Relaxed structures: LaMnSiN

In LaMnSiN, one Mn atom in 8 was replaced by V, Fe or Zn. All runs used one cell of 32 atoms, in which the atoms and the lattice relaxed.

LaMnSiN (P4/nmm), spin-polarized, relaxed in r2SCAN:
{"group": "P4/nmm", "origin": 2, "cell": {"a": 3.835, "c": 8.666}, "sites": [["La", "2c", 0.25, 0.25, 0.344], ["Mn", "2a", 0.25, 0.75, 0], ["N", "2c", 0.25, 0.25, 0.6318], ["Si", "2c", 0.25, 0.25, 0.8372]]}

V substituting for Mn in LaMnSiN (P4/nmm), 1 in 8, spin-polarized, relaxed in r2SCAN (doubtful):
{"group": "I-4m2", "cell": {"a": 7.697, "c": 17.46}, "sites": [["La", "8i", 0, 0.2486, 0.3274], ["La", "8i", 0, 0.2489, 0.8269], ["Mn", "2b", 0, 0, 0.5], ["Mn", "4f", 0, 0.5, 0.001], ["Mn", "8g", 0.2462, 0.2462, 0], ["N", "8i", 0, 0.2492, 0.6833], ["N", "8i", 0, 0.2511, 0.1865], ["Si", "8i", 0, 0.2588, 0.5813], ["Si", "8i", 0, 0.2591, 0.085], ["V", "2a", 0, 0, 0]]}

V substituting for Mn in LaMnSiN (P4/nmm), 1 in 8, spin-polarized, relaxed in PBEsol:
{"group": "I-4m2", "cell": {"a": 7.527, "c": 17.281}, "sites": [["La", "8i", 0, 0.2479, 0.3276], ["La", "8i", 0, 0.2503, 0.8277], ["Mn", "2b", 0, 0, 0.5], ["Mn", "4f", 0, 0.5, 0.001], ["Mn", "8g", 0.2449, 0.2449, 0], ["N", "8i", 0, 0.2521, 0.6828], ["N", "8i", 0, 0.2535, 0.186], ["Si", "8i", 0, 0.2515, 0.5789], ["Si", "8i", 0, 0.2574, 0.0835], ["V", "2a", 0, 0, 0]]}

Fe substituting for Mn in LaMnSiN (P4/nmm), 1 in 8, spin-polarized, relaxed in r2SCAN:
{"group": "I-4m2", "cell": {"a": 7.657, "c": 17.322}, "sites": [["Fe", "2a", 0, 0, 0], ["La", "8i", 0, 0.2498, 0.3284], ["La", "8i", 0, 0.2504, 0.8277], ["Mn", "2b", 0, 0, 0.5], ["Mn", "4f", 0, 0.5, 0.0001], ["Mn", "8g", 0.2483, 0.2483, 0], ["N", "8i", 0, 0.2479, 0.184], ["N", "8i", 0, 0.2501, 0.6841], ["Si", "8i", 0, 0.248, 0.0812], ["Si", "8i", 0, 0.2496, 0.5811]]}

Fe substituting for Mn in LaMnSiN (P4/nmm), 1 in 8, spin-polarized, relaxed in PBEsol:
{"group": "I-4m2", "cell": {"a": 7.538, "c": 17.112}, "sites": [["Fe", "2a", 0, 0, 0], ["La", "8i", 0, 0.2498, 0.3284], ["La", "8i", 0, 0.2504, 0.8282], ["Mn", "2b", 0, 0, 0.5], ["Mn", "4f", 0, 0.5, 0.5001], ["Mn", "8g", 0.2498, 0.2498, 0], ["N", "8i", 0, 0.2482, 0.1835], ["N", "8i", 0, 0.25, 0.6841], ["Si", "8i", 0, 0.2489, 0.0793], ["Si", "8i", 0, 0.2494, 0.5798]]}

Zn substituting for Mn in LaMnSiN (P4/nmm), 1 in 8, spin-polarized, relaxed in r2SCAN:
{"group": "I-4m2", "cell": {"a": 7.674, "c": 17.363}, "sites": [["La", "8i", 0, 0.2467, 0.3276], ["La", "8i", 0, 0.2508, 0.8278], ["Mn", "2b", 0, 0, 0.5], ["Mn", "4f", 0, 0.5, 0.5011], ["Mn", "8g", 0.2485, 0.2485, 0.5], ["N", "8i", 0, 0.2459, 0.1838], ["N", "8i", 0, 0.249, 0.6851], ["Si", "8i", 0, 0.2507, 0.5822], ["Si", "8i", 0, 0.262, 0.0824], ["Zn", "2a", 0, 0, 0]]}

Zn substituting for Mn in LaMnSiN (P4/nmm), 1 in 8, spin-polarized, relaxed in PBEsol:
{"group": "I-4m2", "cell": {"a": 7.565, "c": 17.103}, "sites": [["La", "8i", 0, 0.247, 0.328], ["La", "8i", 0, 0.2511, 0.8285], ["Mn", "2b", 0, 0, 0.5], ["Mn", "4f", 0, 0.5, 0.5011], ["Mn", "8g", 0.2488, 0.2488, 0], ["N", "8i", 0, 0.2485, 0.1841], ["N", "8i", 0, 0.2507, 0.6842], ["Si", "8i", 0, 0.2509, 0.5795], ["Si", "8i", 0, 0.263, 0.0809], ["Zn", "2a", 0, 0, 0]]}
